Relaxed surfaces of ILi2O6H3 (P63)

Miller indices refer to the conventional cell with roughly a = 5.2 Å, c = 9.3 Å. A slab's termination, or an adsorbate's site, needn't be the most stable one. Unless it was free, the lattice is the bulk crystal's, which may come from another functional.

A (10-10) slab (18 H, 6 I, 12 Li and 36 O atoms), relaxed in r2SCAN+rVV10:
72
Lattice="5.2252 0 0 0 9.122 0 0 0 27.8555" pbc="T T F"
O 3.308 1.545 7.508
Li 5.081 2.389 7.586
O 1.635 3.647 7.687
H 1.383 4.444 8.19
O 4.314 6.018 8.542
O 0.835 8.019 8.54
Li 2.629 7.081 8.55
H 0.855 9.011 8.75
H 4.036 4.524 8.841
O 0.938 1.431 8.907
I 2.531 2.356 8.899
O 4.108 3.519 8.982
O 1.561 5.924 9.778
I 5.215 6.888 9.865
O 3.657 8.053 9.939
H 3.67 9.078 10.04
H 1.711 4.401 10.198
O 3.343 1.405 10.253
Li 5.141 2.364 10.44
O 1.75 3.41 10.369
O 4.48 5.956 11.259
O 0.881 7.955 11.264
Li 2.648 6.882 11.424
H 0.678 8.92 11.394
Li 2.549 2.292 11.92
H 4.565 4.377 11.947
O 0.712 1.355 12.045
O 4.339 3.418 12.07
Li 0.045 6.897 12.901
O 3.427 7.968 13.047
O 1.849 5.917 13.067
H 1.513 4.401 13.31
H 3.491 8.961 13.261
O 3.589 1.37 13.443
I 5.182 2.275 13.426
O 1.549 3.394 13.424
O 4.249 5.931 14.413
I 2.656 6.836 14.43
O 1.063 7.955 14.432
H 1.099 8.962 14.545
H 4.346 4.4 14.595
O 0.764 1.356 14.789
O 4.411 3.407 14.809
Li 2.568 2.336 14.954
O 1.901 5.916 15.811
O 3.499 7.979 15.785
Li 0.064 6.853 15.935
H 3.273 8.938 15.908
Li 5.189 2.321 16.431
H 1.935 4.359 16.462
O 3.358 1.395 16.596
O 1.732 3.394 16.592
Li 2.697 6.925 17.415
O 0.863 7.971 17.487
O 4.495 5.966 17.603
H 0.901 8.962 17.657
H 4.168 4.517 17.816
O 4.181 3.492 17.916
I 2.623 2.327 17.99
O 1.052 1.363 18.078
O 1.675 5.992 18.948
O 3.729 8.08 18.874
I 0.081 6.917 18.956
H 3.802 9.085 19.014
H 1.758 4.45 19.106
O 3.523 1.457 19.314
Li 5.209 2.52 19.305
O 1.778 3.458 19.315
H 1.23 9.005 19.666
O 0.977 8.208 20.169
O 4.529 6.106 20.348
Li 2.757 6.95 20.269

A (10-10) slab (18 H, 6 I, 12 Li and 36 O atoms), relaxed in r2SCAN+rVV10 with the first 24 atoms held:
72
Lattice="5.2252 0 0 0 9.122 0 0 0 26.5095" pbc="T T F"
O 3.64 1.41 11.706
I 0 2.328 11.688
O 1.594 3.442 11.665
Li 0 6.935 11.688
H 1.546 4.45 11.781
O 1.805 5.971 11.833
O 3.39 8.003 11.804
H 3.466 9.011 11.904
H 4.372 4.45 12.981
O 0.808 1.41 13.052
O 4.448 3.442 13.08
H 1.067 9.011 13.104
Li 2.613 2.374 13.197
O 4.198 5.971 13.179
I 2.613 6.889 13.197
O 1.018 8.003 13.22
O 1.836 5.971 14.578
O 3.43 8.003 14.566
H 3.305 9.011 14.582
Li 0 2.346 14.705
Li 0 6.907 14.705
O 3.39 1.41 14.832
O 1.795 3.442 14.844
H 1.92 4.45 14.828
O 0.967 1.434 7.185
I 2.617 2.526 7.199
O 4.281 3.576 7.327
H 4.224 4.585 7.33
O 4.309 6.1 7.297
H 0.995 0.445 7.355
Li 2.58 7.073 7.377
O 0.858 8.045 7.446
O 3.459 1.418 8.362
O 1.779 3.5 8.482
Li 0.013 2.44 8.63
H 1.582 4.965 8.597
I 5.183 6.988 8.626
H 3.634 9.07 8.562
O 1.612 5.978 8.677
O 3.591 8.081 8.772
O 4.462 5.987 9.998
O 0.797 7.968 10.109
H 0.743 8.97 10.073
Li 2.595 2.381 10.205
Li 2.615 6.939 10.229
O 0.783 1.43 10.301
O 4.384 3.444 10.33
H 4.528 4.447 10.272
O 4.23 3.466 16.131
O 1.057 1.385 16.244
I 2.613 2.35 16.217
Li 2.613 6.961 16.171
H 4.167 4.46 16.294
O 0.773 7.967 16.29
O 4.429 6.008 16.429
H 0.896 8.963 16.407
Li 0.045 2.529 17.544
O 3.512 1.462 17.594
O 1.894 3.449 17.556
H 1.565 4.943 17.576
H 3.64 9.112 17.625
O 3.567 8.085 17.706
O 1.579 5.944 17.76
I 5.174 7.012 17.782
Li 2.875 2.682 18.978
Li 2.535 7.085 19.021
O 0.814 8.069 18.957
H 4.512 4.761 19.133
O 4.293 6.034 19.105
O 4.588 3.637 19.226
O 0.479 3.404 20.127
H 0.099 3.651 20.979

A (10-11) slab (18 H, 6 I, 12 Li and 36 O atoms), relaxed in r2SCAN+rVV10 with the first 26 atoms held:
72
Lattice="5.2252 0 0 2.6126 10.1827 0 0 0 26.4348" pbc="T T F"
O 1.805 2.604 11.194
O 7.061 9.966 11.187
H 4.372 0.731 11.546
Li 5.225 3.532 11.493
O 6.002 7.368 11.853
O 3.39 4.436 12.071
Li 2.613 8.262 12.155
O 4.198 2.006 12.399
H 3.466 5.295 12.609
I 2.613 2.82 12.823
O 4.408 9.182 12.767
O 3.64 6.746 13.107
H 4.533 10.093 13.201
O 1.018 3.807 13.339
I 5.225 7.576 13.499
O 1.836 1.384 13.653
H 6.292 4.762 13.683
O 6.819 8.584 13.973
Li 5.225 2.165 14.182
O 6.033 6.148 14.313
O 3.43 3.209 14.545
H 6.771 9.436 14.525
Li 2.613 6.947 14.871
H 3.305 4.106 15.007
O 4.417 0.593 15.248
O 4.448 7.955 15.241
O 4.392 4.514 7.133
Li 2.657 5.451 7.519
H 1.367 3.104 7.906
O 3.407 9.351 7.862
O 6.152 6.337 7.972
O 1.587 3.942 8.334
Li 5.143 10.128 8.25
H 6.132 7.2 8.473
O 4.218 1.028 8.717
I 5.091 4.889 8.737
H 4.403 1.971 9.089
O 6.235 8.74 9.07
O 3.659 5.913 9.243
I 2.545 9.679 9.392
O 4.464 3.389 9.613
H 3.494 7.351 9.782
O 1.513 0.493 9.91
Li 2.615 4.231 10.188
O 3.402 8.207 10.322
O 6.063 5.208 10.416
H 1.515 1.322 10.53
H 5.922 6.092 10.882
Li 5.245 8.953 10.878
Li 2.631 1.545 15.589
H 4.358 8.905 15.615
O 3.389 5.351 16
O 0.847 2.384 16.091
Li 5.208 6.253 16.19
O 4.183 10.152 16.487
H 0.857 3.227 16.63
O 7.03 7.224 16.712
I 5.195 0.818 16.9
O 6.253 4.725 17.191
H 7.057 8.108 17.211
O 3.785 1.879 17.456
I 2.544 5.661 17.617
O 7.026 9.576 17.756
H 3.658 3.408 17.948
O 4.205 6.726 18.03
Li 2.681 0.366 18.051
H 3.93 7.555 18.444
O 3.584 4.266 18.472
O 0.991 1.294 18.562
Li 5.306 5.296 18.853
O 1.852 6.157 19.201
H 5.572 1.466 19.259

A (11-20) slab (24 H, 8 I, 16 Li and 48 O atoms), relaxed in r2SCAN+rVV10:
96
Lattice="9.122 0 0 0 9.0503 0 0 0 25.3062" pbc="T T F"
H 3.239 2.465 6.91
O 0.977 1.129 7.315
O 8.41 7.857 7.355
H 8.902 8.717 7.369
O 3.24 2.647 7.861
O 6.18 6.404 7.948
O 3.302 8.95 7.888
H 4.278 0.066 7.992
O 6.035 0.126 8.042
I 2.104 1.23 8.693
I 7.031 7.796 8.674
Li 6.93 1.589 8.949
Li 2.281 4.162 8.915
Li 2.504 7.432 8.919
Li 7.016 4.958 8.954
O 1.297 2.628 9.589
O 7.932 3.247 9.642
O 1.509 5.839 9.613
H 9.101 6.408 9.561
O 8.006 0.104 9.677
H 8.91 2.972 9.676
O 8.103 6.454 9.662
O 1.387 8.891 9.656
H 9.021 8.993 9.702
H 4.32 1.596 10.063
O 3.387 1.305 10.201
H 5.085 7.44 10.311
O 6.049 7.734 10.368
O 3.465 4.394 10.47
H 4.464 4.53 10.541
O 3.562 7.134 10.54
O 5.94 1.889 10.583
O 6.005 4.641 10.589
I 2.412 5.874 11.248
Li 2.392 2.802 11.322
I 6.898 3.236 11.358
Li 7.024 6.279 11.433
Li 2.461 8.818 11.355
Li 6.917 0.197 11.45
H 0.002 4.489 12
O 1.448 4.479 12.013
O 8.033 1.825 12.09
H 9.034 1.846 12.13
O 8.082 4.564 12.107
O 1.452 7.185 12.091
O 1.458 1.304 12.357
O 8.051 7.831 12.426
H 9.004 7.528 12.458
H 4.443 6.048 12.848
O 6.019 3.221 12.95
O 3.49 5.745 12.881
O 3.472 2.701 13.216
H 4.473 2.679 13.176
O 6.013 6.39 13.215
O 3.521 9.011 13.199
H 4.563 0.036 13.306
O 6.009 0.046 13.294
I 2.337 1.289 13.948
Li 2.356 4.328 13.856
Li 2.463 7.296 13.874
Li 6.953 1.724 13.984
Li 7.022 4.758 13.952
I 6.973 7.701 14.058
O 1.379 2.637 14.724
O 1.444 8.934 14.717
O 8.026 0.131 14.836
O 8.123 6.441 14.766
H 9.025 9.045 14.766
O 1.488 5.842 14.939
H 0.524 6.136 14.995
O 7.948 3.22 15.105
H 8.881 2.929 15.244
H 4.349 1.553 15.63
O 3.445 4.421 15.629
H 4.46 4.582 15.604
O 5.948 4.684 15.65
O 3.542 7.121 15.644
O 3.371 1.279 15.665
O 5.858 1.897 15.717
H 4.54 7.168 15.745
O 6.07 7.737 15.693
Li 6.842 0.363 16.392
Li 2.369 2.936 16.357
Li 7.065 6.144 16.387
Li 2.455 8.618 16.352
I 6.665 3.296 16.613
I 2.47 5.78 16.632
O 1.474 4.4 17.264
H 8.839 4.459 17.314
O 7.801 1.878 17.445
O 7.863 4.626 17.418
O 1.619 7.172 17.359
H 4.341 4.859 17.937
O 5.538 3.396 17.991
O 3.849 5.719 17.952
H 7.8 2.06 18.396
